Relaxed structures: F-43m ZnS(110) on P63/mmc CuScO2(11-20)

3 cells of ZnS(110) on 1 of CuScO2(11-20), with [001] along [1-100]; the film is strained by +3.6% and −0.1% in the plane and −1.5% along its normal. The learned potential PET-MAD placed the film on the substrate, for up to three pairs of terminations. DFT then relaxed up to 6 Å on each side of the interface, with the rest of the substrate held and the rest of the film rigid, and the same atoms of each slab alone.

The interface (24 Cu, 48 O, 30 S, 24 Sc and 30 Zn atoms), relaxed in r2SCAN+rVV10:
156
Lattice="5.5636 0 0 0 11.3781 0 0 0 50.4" pbc="T T F"
O 1.075 1.029 6.984
O 1.072 4.646 6.993
O 4.488 6.72 6.987
O 4.487 10.335 6.993
Cu 1.067 2.837 7.124
Sc 2.779 5.684 7.103
Cu 4.499 8.527 7.126
Sc 2.78 11.372 7.103
Sc 5.561 5.685 8.417
Sc 5.562 11.375 8.415
O 3.709 1.027 8.532
O 3.707 4.657 8.537
O 1.852 6.717 8.534
O 1.853 10.347 8.537
Cu 3.661 2.841 8.586
Cu 1.897 8.531 8.587
O 0.929 1.013 10.121
Cu 0.94 2.843 10.103
O 0.928 4.675 10.124
O 4.634 6.702 10.123
Cu 4.628 8.533 10.102
O 4.635 10.365 10.123
Sc 2.781 0.001 10.173
Sc 2.781 5.688 10.173
Sc 0 0 11.717
O 3.709 1.02 11.717
Cu 3.709 2.845 11.717
O 3.709 4.669 11.717
Sc 0 5.689 11.717
O 1.855 6.709 11.717
Cu 1.855 8.534 11.717
O 1.855 10.358 11.717
Sc 2.782 0 13.323
O 0.927 1.02 13.323
Cu 0.927 2.845 13.323
O 0.927 4.669 13.323
Sc 2.782 5.689 13.323
O 4.636 6.709 13.323
Cu 4.636 8.534 13.323
O 4.636 10.358 13.323
Sc 0 0 14.929
O 3.709 1.02 14.929
Cu 3.709 2.845 14.929
O 3.709 4.669 14.929
Sc 0 5.689 14.929
O 1.855 6.709 14.929
Cu 1.855 8.534 14.929
O 1.855 10.358 14.929
Sc 2.782 0 16.535
O 0.927 1.02 16.535
Cu 0.927 2.845 16.535
O 0.927 4.669 16.535
Sc 2.782 5.689 16.535
O 4.636 6.709 16.535
Cu 4.636 8.534 16.535
O 4.636 10.358 16.535
Sc 0 0 18.141
O 3.709 1.02 18.141
Cu 3.709 2.845 18.141
O 3.709 4.669 18.141
Sc 0 5.689 18.141
O 1.855 6.709 18.141
Cu 1.855 8.534 18.141
O 1.855 10.358 18.141
O 0.93 1.024 19.734
Cu 0.93 2.842 19.734
O 0.931 4.661 19.732
O 4.639 6.708 19.743
Cu 4.644 8.531 19.747
O 4.638 10.354 19.739
Sc 2.784 5.689 19.754
Sc 2.784 11.375 19.753
Sc 5.563 0.017 21.308
O 3.708 1.009 21.347
O 3.711 4.669 21.343
Sc 0.001 5.662 21.308
O 1.843 6.705 21.336
Cu 1.837 8.527 21.316
O 1.841 10.35 21.329
Cu 3.705 2.839 21.403
O 0.924 1.018 22.944
Cu 0.938 2.836 22.883
O 0.925 4.654 22.942
O 4.648 6.713 22.933
Cu 4.646 8.525 22.86
O 4.648 10.338 22.928
Sc 2.767 5.701 23.01
Sc 2.764 11.341 23.008
Cu 3.731 2.828 24.154
Sc 0.02 5.739 24.419
Sc 0.017 11.31 24.419
O 3.733 1.004 24.495
O 3.744 4.652 24.49
O 1.766 6.734 24.458
Cu 1.859 8.521 24.511
O 1.758 10.307 24.451
Zn 3.672 1.021 26.539
S 5.182 2.808 26.516
Zn 3.682 4.603 26.535
Zn 3.469 8.5 26.609
S 4.821 6.653 26.675
S 4.818 10.349 26.661
S 2.171 0.917 28.317
S 2.175 4.694 28.314
Zn 0.799 2.807 28.442
Zn 0.782 6.573 28.407
S 2.083 8.496 28.426
Zn 0.774 10.415 28.399
Zn 3.554 0.902 30.222
Zn 3.554 4.699 30.222
Zn 3.577 8.491 30.249
S 4.929 2.801 30.271
S 4.936 6.585 30.272
S 4.936 10.396 30.27
S 2.164 0.904 32.115
Zn 0.786 2.8 32.115
S 2.164 4.697 32.115
Zn 0.786 6.593 32.115
S 2.164 8.489 32.115
Zn 0.786 10.386 32.115
Zn 3.567 0.904 33.986
S 4.946 2.8 33.985
Zn 3.567 4.697 33.986
S 4.946 6.593 33.985
Zn 3.567 8.489 33.986
S 4.946 10.386 33.985
S 2.164 0.904 35.855
Zn 0.786 2.8 35.856
S 2.164 4.697 35.855
Zn 0.786 6.593 35.856
S 2.164 8.489 35.855
Zn 0.786 10.386 35.856
Zn 3.567 0.904 37.726
S 4.946 2.8 37.725
Zn 3.567 4.697 37.726
S 4.946 6.593 37.725
Zn 3.567 8.489 37.726
S 4.946 10.386 37.725
S 2.181 0.911 39.61
Zn 0.796 2.807 39.567
S 2.181 4.703 39.61
Zn 0.796 6.6 39.567
S 2.181 8.496 39.61
Zn 0.796 10.392 39.567
Zn 3.568 0.915 41.542
S 4.946 2.812 41.451
Zn 3.568 4.708 41.542
S 4.946 6.604 41.451
Zn 3.568 8.501 41.542
S 4.946 10.397 41.451
Zn 1.168 2.816 42.871
Zn 1.168 6.608 42.871
Zn 1.168 10.401 42.871
S 2.236 0.918 43.43
S 2.236 4.711 43.43
S 2.236 8.504 43.43

The strained slab of F-43m ZnS(110) alone (30 S and 30 Zn atoms), relaxed in r2SCAN+rVV10:
60
Lattice="5.5636 0 0 0 11.3781 0 0 0 30.24" pbc="T T F"
S 5.017 2.802 6.611
S 5.017 6.595 6.612
S 5.017 10.387 6.611
Zn 3.948 0.907 7.17
Zn 3.949 4.699 7.17
Zn 3.949 8.492 7.17
Zn 0.784 2.799 8.497
Zn 0.785 6.592 8.498
Zn 0.785 10.384 8.497
S 2.163 0.902 8.589
S 2.162 4.695 8.589
S 2.163 8.488 8.589
S 4.962 2.794 10.431
S 4.962 6.586 10.431
S 4.962 10.379 10.431
Zn 3.578 0.897 10.47
Zn 3.577 4.69 10.47
Zn 3.578 8.482 10.47
S 2.162 0.89 12.314
Zn 0.784 2.787 12.314
S 2.162 4.683 12.314
Zn 0.784 6.579 12.314
S 2.162 8.476 12.314
Zn 0.784 10.372 12.314
Zn 3.566 0.89 14.185
S 4.944 2.787 14.184
Zn 3.566 4.683 14.185
S 4.944 6.58 14.184
Zn 3.566 8.476 14.185
S 4.944 10.372 14.184
S 2.162 0.89 16.054
Zn 0.784 2.787 16.055
S 2.162 4.683 16.054
Zn 0.784 6.579 16.055
S 2.162 8.476 16.054
Zn 0.784 10.372 16.055
Zn 3.566 0.89 17.925
S 4.944 2.787 17.924
Zn 3.566 4.683 17.925
S 4.944 6.58 17.924
Zn 3.566 8.476 17.925
S 4.944 10.372 17.924
S 2.179 0.897 19.809
Zn 0.795 2.793 19.766
S 2.179 4.69 19.809
Zn 0.795 6.586 19.766
S 2.179 8.483 19.809
Zn 0.795 10.379 19.766
Zn 3.566 0.902 21.741
S 4.944 2.798 21.65
Zn 3.566 4.695 21.741
S 4.944 6.591 21.65
Zn 3.566 8.488 21.741
S 4.944 10.384 21.65
Zn 1.166 2.802 23.07
Zn 1.166 6.595 23.07
Zn 1.166 10.388 23.07
S 2.234 0.905 23.629
S 2.234 4.698 23.629
S 2.234 8.49 23.629
